Relaxed structures: TaNb2

One point defect at a time was put into TaNb2: Ta-on-Nb antisite (next to 8 Nb); Ta-on-Nb antisite (next to 4 Nb and 4 Ta); H interstitial. The perfect cell has 24 atoms. Its lattice was held, and the atoms relaxed.

A neutral Ta-on-Nb antisite (next to 8 Nb) in TaNb2 (Cmmm), 24-atom cell, relaxed in r2SCAN:
{"group": "C2/m", "cell": {"a": 8.098, "b": 14.013, "c": 8.098, "beta": 109.49}, "sites": [["Nb", "2d", 0, 0.5, 0.5], ["Nb", "4i", 0.1236, 0.5, 0.8744], ["Nb", "4i", 0.1257, 0, 0.3764], ["Nb", "4i", 0.249, 0, 0.7522], ["Nb", "8j", 0.1248, 0.335, 0.3757], ["Nb", "8j", 0.1256, 0.1657, 0.874], ["Ta", "2a", 0, 0, 0], ["Ta", "4g", 0, 0.3311, 0], ["Ta", "4h", 0, 0.1691, 0.5], ["Ta", "8j", 0.2479, 0.1677, 0.2479]]}

A neutral Ta-on-Nb antisite (next to 8 Nb) in TaNb2 (Cmmm), 24-atom cell, relaxed in PBEsol:
{"group": "C2/m", "cell": {"a": 8.025, "b": 13.888, "c": 8.025, "beta": 109.43}, "sites": [["Nb", "2d", 0, 0.5, 0.5], ["Nb", "4i", 0.1239, 0.5, 0.8745], ["Nb", "4i", 0.1255, 0, 0.3762], ["Nb", "4i", 0.249, 0, 0.7516], ["Nb", "8j", 0.1249, 0.3347, 0.3754], ["Nb", "8j", 0.1255, 0.1659, 0.8742], ["Ta", "2a", 0, 0, 0], ["Ta", "4g", 0, 0.3316, 0], ["Ta", "4h", 0, 0.1685, 0.5], ["Ta", "8j", 0.2485, 0.1674, 0.2486]]}

A neutral Ta-on-Nb antisite (next to 4 Nb and 4 Ta) in TaNb2 (Cmmm), 24-atom cell, relaxed in r2SCAN:
{"group": "C2/m", "cell": {"a": 8.098, "b": 14.013, "c": 8.098, "beta": 109.49}, "sites": [["Nb", "2a", 0, 0, 0], ["Nb", "4g", 0, 0.3348, 0], ["Nb", "4h", 0, 0.1649, 0.5], ["Nb", "4i", 0.1238, 0, 0.3745], ["Nb", "4i", 0.1255, 0.5, 0.8762], ["Nb", "4i", 0.2486, 0.5, 0.252], ["Nb", "8j", 0.2488, 0.3363, 0.7488], ["Ta", "2d", 0, 0.5, 0.5], ["Ta", "8j", 0.1252, 0.1692, 0.8751], ["Ta", "8j", 0.1252, 0.3304, 0.3746]]}

A neutral Ta-on-Nb antisite (next to 4 Nb and 4 Ta) in TaNb2 (Cmmm), 24-atom cell, relaxed in PBEsol:
{"group": "C2/m", "cell": {"a": 8.025, "b": 13.888, "c": 8.025, "beta": 109.43}, "sites": [["Nb", "2a", 0, 0, 0], ["Nb", "4g", 0, 0.3346, 0], ["Nb", "4h", 0, 0.1652, 0.5], ["Nb", "4i", 0.124, 0, 0.3745], ["Nb", "4i", 0.1254, 0.5, 0.8761], ["Nb", "4i", 0.2488, 0.5, 0.2516], ["Nb", "8j", 0.2489, 0.3357, 0.7491], ["Ta", "2d", 0, 0.5, 0.5], ["Ta", "8j", 0.1251, 0.1685, 0.8751], ["Ta", "8j", 0.1252, 0.331, 0.3746]]}

A neutral H interstitial in TaNb2 (Cmmm), 24-atom cell, relaxed in r2SCAN:
25
Lattice="-2.337 -7.0065 -3.3064 -2.337 7.0065 -3.3064 4.674 0 -6.6127" pbc="T T T"
Ta 2.334 -2.371 -9.922
Nb 0.02 0.005 -9.919
Ta 2.331 2.371 -9.917
Nb 2.334 -4.691 -8.268
Nb 0.004 -2.319 -8.267
Nb 2.325 0.005 -8.28
Nb 0.004 2.3 -8.272
Nb 2.335 4.689 -8.261
Nb -2.308 0.025 -8.202
Ta -0.001 -4.619 -6.615
Ta -2.342 -2.371 -6.598
Ta 2.338 -2.369 -6.628
Nb -4.66 0.007 -6.621
Nb 0.013 -0.003 -6.605
Ta -2.334 2.378 -6.59
Ta 2.346 2.372 -6.636
Ta 0.009 4.572 -6.608
Nb -2.34 -4.683 -4.961
Nb -0.012 -2.325 -4.975
Nb 2.368 0.024 -5.022
Nb 0.003 2.302 -4.951
Nb -2.355 0.007 -4.947
Nb -2.354 4.68 -4.946
H 1.763 -0.609 -3.305
Nb -0.07 0.017 -3.308

A neutral H interstitial in TaNb2 (Cmmm), 24-atom cell, relaxed in PBEsol:
25
Lattice="-2.3178 -6.9441 -3.2751 -2.3178 6.9441 -3.2751 4.6356 0 -6.5503" pbc="T T T"
Nb 0.014 0.002 -9.826
Ta 2.311 2.345 -9.824
Nb 2.314 -4.646 -8.191
Nb 0.004 -2.303 -8.187
Nb 2.304 0.004 -8.2
Nb 0.002 2.281 -8.195
Nb 2.316 4.644 -8.186
Nb -2.288 0.025 -8.123
Ta -0.002 -4.591 -6.551
Ta 2.318 -2.341 -6.563
Nb -4.621 0.008 -6.559
Ta 2.325 2.344 -6.572
Ta -2.321 -2.343 -6.537
Nb 0.014 -0.002 -6.542
Ta -2.314 2.351 -6.529
Ta 0.012 4.535 -6.546
Nb 2.348 0.024 -4.976
Nb -2.32 -4.639 -4.913
Nb -0.008 -2.304 -4.925
Nb -2.335 0.006 -4.902
Nb 0.003 2.283 -4.903
Nb -2.329 4.64 -4.903
Ta -2.321 -2.342 -3.278
H 1.746 -0.595 -3.274
Nb -0.071 0.017 -3.276
